Relaxed structures: HfTl on amorphous Al2O3

The learned potential PET-MAD made the oxide and the electrode by melting and quenching. DFT then relaxed the atoms toward forces of 0.1 eV/Å.

A periodic stack of oxide and electrode (Al58Hf24O87Tl23), relaxed in r2SCAN:
192
Lattice="10.5 0 0 0 10.5 0 0 0 27.7129" pbc="T T T"
O 6.532 3.96 0.196
Al 3.163 6.478 0.211
O 9.259 5.168 0.322
Al 0.676 1.08 0.36
O 6.557 6.439 0.437
Al 6.152 2.274 0.493
O 3.833 4.743 0.517
O 4.372 1.92 0.581
Al 3.886 0.191 0.793
O 2.062 10.452 0.824
Al 3.168 3.184 0.891
O 1.416 6.504 0.913
Al 7.602 5.144 1.049
Al 1.422 8.465 1.047
Al 5.992 8.076 1.12
O 10.118 8.795 1.19
Al 10.453 5.789 1.5
O 4.332 7.273 1.5
O 5.277 9.95 1.621
O 10.486 1.697 1.85
O 6.603 1.895 2.14
O 9.321 6.753 2.454
O 8.425 10.282 2.5
Al 6.649 0.141 2.646
O 2.641 2.945 2.584
O 6.989 8.154 2.558
O 0.51 4.623 2.687
O 7.753 4.653 2.721
O 2.177 8.312 2.685
Al 8.839 8.52 2.725
Al 0.87 2.908 2.815
Al 3.599 7.148 3.132
Al 9.585 0.942 3.337
Al 7.005 3.194 3.482
O 2.983 5.553 3.637
Al 8.444 6.019 3.872
O 8.275 2.002 3.999
O 5.234 3.479 3.955
Al 3.403 3.749 4.096
Al 1.363 8.843 4.132
O 0.316 2.045 4.212
O 10.487 9.946 4.168
O 6.263 10.052 4.247
Al 1.137 5.472 4.273
Al 6.468 8.157 4.367
O 4.555 7.893 4.479
O 8.563 7.98 4.456
O 6.744 6.336 4.56
O 9.843 5.438 4.871
O 1.215 7.214 4.896
O 1.771 3.987 5.111
O 2.515 9.74 5.085
O 7.378 3.832 5.356
O 3.704 2.263 5.459
Al 5.373 2.975 5.734
Al 8.267 2.241 5.815
Al 0.75 2.666 5.791
Al 3.714 8.638 5.902
Al 3.051 0.723 6.032
Al 6.708 5.355 6.018
Al 6.226 10.394 5.991
Al 10.425 10.355 6.043
O 8.94 0.654 6.214
O 6.49 1.64 6.155
Al 8.511 7.989 6.247
O 6.9 8.741 6.27
O 1.292 1.059 6.439
O 9.737 3.281 6.489
O 5.222 4.572 6.519
O 4.499 10.161 6.459
Al 9.573 5.07 6.621
O 8.176 6.242 6.735
Al 1.096 7.378 6.738
O 10.205 8.627 6.665
O 2.723 7.823 7.044
O 0.434 5.889 7.497
Tl 4.458 4.375 8.727
Tl 6.286 1.609 9.312
Tl 3.301 1.361 9.473
Tl 8.134 4.279 9.451
Hf 0.743 5.227 9.62
Tl 0.326 2.307 10.015
Tl 6.368 6.915 10.097
Tl 9.873 9.805 10.122
Tl 2.145 8.21 10.284
Hf 3.813 5.714 11.091
Hf 9.104 7.094 11.414
Hf 5.976 9.718 11.41
Hf 8.176 1.526 11.518
Tl 2.351 3.23 12.183
Tl 6.614 4.538 12.21
Hf 2.985 0.088 12.303
Hf 9.538 4.191 12.375
Hf 1.305 6.027 12.521
Hf 5.294 1.948 12.554
Tl 0.498 8.868 12.962
Tl 3.769 7.833 13.115
Hf 0.263 1.31 13.411
Hf 8.218 9.715 13.526
Hf 6.609 7.209 13.567
Hf 4.124 4.899 14.007
Hf 8.216 2.354 14.379
Hf 9.45 6.569 14.362
Hf 5.267 10.058 14.377
Hf 2.872 1.812 14.834
Hf 0.414 3.915 15.042
Hf 2.33 9.565 15.29
Hf 7.054 5.017 15.534
Tl 1.775 6.615 15.641
Tl 5.541 2.401 15.739
Hf 4.699 7.012 16.003
Hf 0.119 1.305 16.343
Hf 7.424 7.861 16.349
Tl 10.192 8.892 16.382
Tl 7.643 0.265 16.597
Tl 3.514 4.352 17.031
Tl 4.805 9.584 17.506
Tl 9.644 5.926 17.601
Tl 8.505 3.037 17.651
Tl 2.75 1.112 17.947
Hf 0.969 3.565 18.306
Tl 6.48 5.759 18.438
Tl 5.815 2.42 19.199
O 0.745 2.994 20.268
O 3.754 9.008 20.535
O 6.724 7.575 20.801
Al 0.074 1.535 21.045
O 0.881 10.401 21.043
O 1.867 5.49 21.061
Al 6.243 5.595 21.168
Al 5.106 8.195 21.249
O 6.054 3.843 21.316
O 9.807 7.805 21.427
Al 2.41 9.579 21.413
O 9.127 0.712 21.571
O 4.644 6.375 21.553
Al 0.753 6.756 21.608
Al 0.905 3.995 21.848
Al 8.046 7.558 21.937
Al 9.83 9.633 22.023
Al 3.427 5.19 22.162
O 1.868 8.018 22.209
O 6.91 1.341 22.476
O 10.259 2.675 22.507
O 2.5 3.61 22.518
O 5.534 9.409 22.504
O 7.419 6.048 22.682
Al 5.972 2.846 22.802
O 0.155 5.476 22.784
O 8.246 9.049 22.84
O 2.8 0.014 22.918
Al 8.57 1.979 22.967
Al 7.075 10.28 23.334
O 4.718 4.193 23.395
O 4.628 1.656 23.623
O 7.555 3.414 23.643
O 0.168 9.905 23.605
Al 4.5 10.293 23.632
O 3.151 6.056 23.77
Al 2.508 7.64 23.802
Al 3.407 2.886 23.859
Al 1.529 0.437 24.073
Al 7.442 5.071 24.188
O 8.471 0.873 24.448
Al 0.116 5.829 24.482
O 1.843 2.05 24.637
O 3.606 8.779 24.571
O 0.934 7.399 24.662
O 6.012 10.128 24.788
Al 4.324 5.247 24.879
O 8.945 5.524 25.078
Al 0.136 8.94 25.098
O 6.101 5.194 25.406
O 3.382 3.8 25.472
O 1.529 10.017 25.651
O 0.721 4.702 25.759
Al 1.772 3.278 25.917
Al 8.561 1.404 26.111
O 9.398 8.461 26.121
Al 3.039 9.224 26.163
O 9.3 2.884 26.399
Al 9.543 4.525 26.422
O 4.158 6.306 26.412
Al 6.133 10.179 26.502
O 6.908 1.246 26.947
O 4.376 10.108 26.887
O 9.683 0.429 27.215
Al 5.502 5.324 27.173
O 2.522 8.143 27.385
O 1.712 2.589 27.58
O 7.115 9.104 27.591
Al 8.987 9.277 27.555

A periodic stack of oxide and electrode (Al58Hf24O87Tl23), relaxed in r2SCAN:
192
Lattice="10.5 0 0 0 10.5 0 0 0 27.5187" pbc="T T T"
O 4.961 2.264 0.117
O 4.28 5.191 0.052
O 0.014 7.256 0.25
O 6.229 10.26 0.289
O 7.103 3.994 0.361
Al 6.136 8.542 0.463
Al 5.417 3.939 0.609
O 0.703 1.56 0.736
Al 0.898 3.331 0.944
O 7.821 8.037 0.902
Al 2.774 5.193 1.042
Al 6.008 1.179 1.196
O 4.665 8.229 1.327
O 0.759 9.48 1.289
Al 8.219 3.485 1.57
O 2.511 3.555 1.761
O 9.954 3.854 1.79
O 7.656 1.745 1.86
O 2.025 6.506 1.94
Al 0.612 7.725 1.999
Al 1.036 0.497 2.163
O 5.084 3.945 2.39
O 4.976 1.314 2.645
O 6.384 6.741 2.731
O 9.545 6.905 2.703
Al 7.933 7.682 2.762
O 2.56 0.93 2.879
Al 3.608 2.687 2.891
Al 4.823 7.61 2.92
O 7.924 4.506 2.972
Al 8.358 0.647 3.059
O 10.133 0.679 3.2
Al 6.261 5.026 3.231
O 7.766 9.48 3.154
Al 9.633 5.179 3.384
Al 4.024 0.148 3.573
O 3.999 6.247 3.682
Al 2.198 6.407 3.787
O 1.272 8.037 3.752
O 0.856 5.238 3.952
O 4.566 9.015 4.011
O 3.053 3.177 4.563
O 8.199 0.97 4.82
O 7.718 7.547 4.787
Al 10.165 0.63 5.02
O 6.142 5.025 4.957
Al 7.837 9.29 4.988
O 4.031 0.815 5.17
O 9.312 5.093 5.186
Al 0.577 8.622 5.305
O 9.534 9.48 5.345
O 0.055 2.297 5.404
O 1.263 10.304 5.537
Al 4.217 5.761 5.587
O 2.478 6.089 5.585
Al 1.632 3.047 5.789
Al 0.652 5.754 5.776
Al 6.906 6.446 5.882
Al 4.932 8.967 5.887
Al 4.14 2.565 5.965
O 5.247 7.212 6.029
O 6.502 9.871 5.99
Al 9.534 3.642 6.136
Al 2.771 0.274 6.315
O 5.826 2.274 6.29
Al 7.258 1.265 6.368
O 0.332 7.339 6.413
Al 6.424 3.992 6.586
O 4.478 4.277 6.588
O 8.059 2.945 6.686
O 0.687 4.244 6.715
O 2.613 1.992 6.831
O 3.577 9.376 6.89
O 7.114 5.452 7.265
Tl 1.236 8.266 8.722
Tl 7.556 10.4 8.891
Tl 3.696 6.816 9.764
Tl 4.725 0.64 9.884
Tl 0.009 1.691 10.406
Tl 8.992 7.849 10.501
Tl 6.672 5.923 11.002
Hf 4.9 3.434 11.074
Tl 7.792 2.635 11.181
Hf 6.054 8.773 11.252
Tl 2.013 4.561 11.456
Hf 2.642 1.587 11.756
Tl 3.318 9.242 12.548
Tl 8.271 9.883 12.751
Hf 4.215 6.465 12.915
Hf 0.561 7.641 12.875
Hf 5.644 1.113 13.137
Tl 0.514 10.487 13.412
Tl 9.262 5.328 13.479
Hf 6.379 4.31 13.597
Hf 3.794 3.343 13.844
Hf 7.002 7.377 13.906
Hf 0.786 2.855 13.966
Tl 8.403 2.277 14.431
Tl 1.8 5.508 14.597
Hf 2.992 0.79 14.919
Hf 4.903 8.977 15.288
Tl 9.601 8.133 15.52
Hf 2.055 8.297 15.511
Hf 7.508 10.313 15.742
Hf 4.563 5.997 15.78
Hf 5.524 2.238 16.056
Hf 9.991 4.165 16.401
Tl 7.197 4.863 16.492
Hf 0.181 1.106 16.553
Hf 2.364 3.112 16.63
Hf 6.808 7.754 17.064
Tl 1.802 5.877 17.753
Tl 2.83 0.215 17.855
Tl 8.204 1.849 18.084
Hf 3.761 7.925 18.097
Hf 9.033 9.434 18.179
Hf 5.912 10.343 18.288
Tl 4.694 4.348 18.442
Tl 9.256 6.14 18.569
Hf 0.332 3.446 19.169
Tl 6.418 7.291 19.946
O 3.509 7.748 20.277
O 5.545 10.195 20.505
Al 2.232 6.467 20.571
O 9.374 2.943 20.738
O 1.536 4.772 20.676
O 0.804 7.496 21.047
Al 4.331 9.044 21.207
O 1.197 2.153 21.266
O 6.364 2.614 21.265
Al 7.906 3.614 21.313
Al 9.458 6.715 21.319
O 7.99 5.411 21.378
O 2.821 10.031 21.369
Al 6.532 0.802 21.475
O 0.03 10.331 21.545
Al 1.293 9.11 21.587
O 8.589 8.179 21.716
Al 10.004 1.6 21.754
O 3.534 2.632 21.752
O 8.245 0.711 21.884
Al 2.527 1.144 21.936
Al 2.006 3.651 21.88
Al 5.047 3.373 22.187
O 5.19 5.134 22.288
Al 9.031 9.685 22.33
O 2.712 6.367 22.532
Al 6.905 5.437 22.774
O 4.69 8.408 22.862
O 10.058 6.22 23.006
O 5.733 0.5 23.054
O 7.601 3.781 23.157
Al 4.412 6.574 23.233
O 1.269 8.68 23.318
O 10.115 2.314 23.438
Al 1.214 6.909 23.373
O 1.929 0.821 23.578
O 2.024 3.718 23.657
O 6.415 6.603 23.927
O 4.993 3.098 24.001
O 9.479 9.929 24.027
Al 8.724 2.989 24.321
Al 5.143 9.582 24.3
Al 5.928 1.637 24.415
Al 0.774 10.057 24.421
Al 1.269 2.225 24.527
Al 3.506 3.913 24.701
O 4.003 5.649 24.847
Al 9.672 5.9 24.753
O 7.668 1.591 24.946
O 6.91 9.278 24.898
O 0.865 6.365 25.074
O 9.304 4.309 25.248
Al 7.026 7.533 25.246
O 4.838 0.631 25.333
Al 8.324 10.388 25.305
O 4.131 8.521 25.378
O 0.454 1.073 25.599
O 2.823 2.64 25.741
O 8.702 7.176 25.661
O 1.186 9.192 25.925
Al 4.329 6.639 26.359
Al 2.839 8.957 26.497
Al 3.802 1.368 26.57
O 5.982 7.276 26.634
Al 1.176 6.417 26.785
O 9.234 9.857 26.754
O 2.741 7.208 26.973
Al 0.626 0.054 27.098
O 2.819 0.079 27.197
Al 9.107 8.127 27.221
O 1.411 4.771 27.421

A periodic stack of oxide and electrode (Al58Hf24O87Tl23), relaxed in r2SCAN:
192
Lattice="10.5 0 0 0 10.5 0 0 0 28.5829" pbc="T T T"
O 7.799 9.54 -0.001
Al 3.525 1.167 0.207
O 4.422 2.699 0.165
Al 9.101 5.219 0.416
O 5.503 7.423 0.381
Al 1.89 5.422 0.46
O 4.889 10.341 0.503
Al 4.25 8.702 0.647
Al 6.046 3.089 0.749
O 8.512 3.515 0.696
Al 9.638 9.526 0.7
O 0.232 4.978 0.943
O 1.012 9.508 0.894
Al 6.596 10.405 0.948
O 9.659 0.751 0.977
O 6.963 1.606 0.956
O 8.002 6.359 0.956
O 2.059 7.049 1.166
Al 1.039 0.766 1.46
O 5.606 4.697 1.546
Al 6.416 6.317 1.531
Al 8.709 2.025 1.767
O 2.855 1.163 1.986
O 2.387 4.461 1.978
O 9.31 8.614 2.16
O 0.194 2.396 2.439
O 3.818 8.77 2.36
Al 0.696 4.109 2.493
Al 4.058 4.586 2.547
O 6.614 9.551 2.556
Al 2.721 7.424 2.771
O 4.021 6.24 3.199
O 6.705 6.977 3.176
Al 7.86 8.379 3.171
O 0.661 10.492 3.248
O 7.93 1.936 3.301
Al 3.546 1.823 3.495
Al 0.032 8.864 3.461
Al 5.027 9.511 3.519
O 4.441 3.311 3.601
O 4.954 0.738 3.865
O 10.439 4.623 3.916
O 1.393 7.763 3.888
Al 0.528 1.549 4.027
Al 5.328 6.769 4.348
Al 6.687 1.331 4.358
O 2.076 2.338 4.467
O 9.078 8.416 4.501
O 4.957 8.368 4.787
O 7.356 0.011 5.271
O 10.113 1.197 5.434
O 5.728 5.435 5.4
O 2.149 5.498 5.454
O 6.419 2.552 5.607
Al 10.154 4.842 5.598
Al 2.247 3.77 5.739
Al 1.46 7.079 5.656
Al 5.216 3.796 6.04
O 8.496 4.462 6.112
O 10.276 6.56 6.065
Al 8.743 0.296 6.201
Al 9.061 7.848 6.197
O 3.681 3.352 6.525
O 0.606 3.557 6.511
Al 7.125 5.554 6.557
O 1.647 8.471 6.645
O 7.569 7.176 6.707
Al 7.634 3.05 6.811
Al 0.051 1.957 7.031
O 9.507 9.382 6.965
O 8.721 1.791 7.328
O 6.402 4.184 7.465
Al 0.729 9.523 7.674
O 0.937 0.742 7.815
Tl 5.503 8.27 8.38
Tl 8.783 5.511 9.748
Tl 3.034 6.736 9.762
Tl 0.167 8.758 10.241
Tl 5.543 3.947 10.315
Tl 7.173 9.895 10.289
Tl 8.17 2.476 11.081
Tl 6.08 6.751 11.613
Tl 3.93 9.222 11.571
Tl 0.621 5.851 11.861
Hf 1.991 0.966 12.008
Hf 3.205 4.372 12.055
Hf 9.376 0.123 12.428
Hf 8.79 7.756 12.459
Hf 5.155 1.927 12.593
Hf 0.187 3.068 13.041
Tl 8.272 4.784 13.187
Hf 1.251 8.485 13.238
Hf 6.441 9.677 13.36
Hf 4.242 7.242 14.007
Hf 5.319 4.407 14.182
Hf 8.157 1.953 14.411
Hf 2.814 2.584 14.415
Hf 3.473 10.269 14.362
Hf 0.651 0.599 14.727
Hf 2.21 5.425 14.677
Hf 7.056 6.938 14.964
Hf 8.69 9.415 15.076
Tl 10.085 6.72 15.191
Hf 5.579 1.503 15.492
Hf 10.42 3.671 15.947
Hf 2.357 8.147 16.129
Hf 5.371 9.01 16.246
Tl 7.307 4.138 16.504
Hf 4.718 6.051 16.733
Hf 3.002 0.571 17.112
Tl 3.58 3.421 17.188
Tl 8.307 1.052 17.362
Tl 10.458 8.902 17.706
Tl 1.595 5.714 17.896
Hf 9.156 5.799 18.028
Tl 7.437 8.097 18.099
Tl 0.715 2.095 18.331
Tl 5.587 0.188 18.838
Tl 4.071 7.738 19.156
Tl 6.215 3.1 19.258
Tl 2.352 10.086 19.774
O 9.072 5.361 20.032
Al 9.707 6.768 21.036
Al 9.7 4.078 21.141
O 10.393 2.502 21.224
O 0.39 8.015 21.177
O 3.815 3.535 21.428
O 0.207 5.36 21.846
O 2.379 0.797 22.002
O 8.366 7.527 22.005
O 8.484 0.29 22.098
O 6.254 5.623 22.108
Al 9.208 1.817 22.329
Al 2.774 2.469 22.273
O 8.369 3.523 22.285
Al 4.709 4.726 22.284
Al 1.006 8.291 22.734
Al 8.65 9.206 22.694
Al 1.668 5.299 22.831
O 3.401 5.849 22.779
O 2.66 8.836 23.007
Al 7.179 4.466 23.125
Al 6.903 7.077 23.064
Al 3.207 0.03 23.324
O 1.841 3.602 23.35
O 5.668 3.664 23.56
O 10.248 9.197 23.583
O 5.255 7.572 23.703
O 1.298 6.8 23.761
Al 3.478 7.381 23.753
O 7.33 8.809 23.849
O 3.62 1.844 23.863
O 9.469 1.846 24.133
O 7.671 5.784 24.242
Al 5.197 2.319 24.646
Al 5.782 9.007 24.649
O 4.311 9.978 24.58
O 6.586 1.336 25.013
Al 2.621 3.363 25.002
O 10.14 4.788 25.142
Al 8.269 1.099 25.303
Al 10.196 3.023 25.283
Al 10.318 9.125 25.345
O 2.336 5.095 25.417
Al 0.828 6.146 25.467
O 9.95 7.349 25.538
O 3.193 7.648 25.506
Al 8.68 6.053 25.719
O 1.305 2.395 25.775
O 4.202 3.203 25.864
O 8.812 9.976 25.906
O 1.239 9.937 25.964
Al 3.663 9.317 26.295
O 8.906 2.378 26.438
O 5.463 8.756 26.409
Al 3.157 6.185 26.617
O 7.572 7.264 26.634
O 4.957 5.833 26.687
Al 1.742 0.935 26.761
O 3.454 0.512 26.957
O 8.798 5.038 27.24
Al 5.899 7.208 27.176
Al 8.405 8.718 27.165
O 1.411 6.593 27.27
Al 4.617 4.041 27.374
Al 8.094 3.449 27.523
O 6.388 3.67 27.646
O 3.114 8.543 27.899
O 10.015 8.463 27.876
O 3.16 4.916 27.977
O 1.675 1.416 28.442
Al 1.358 8.146 28.359
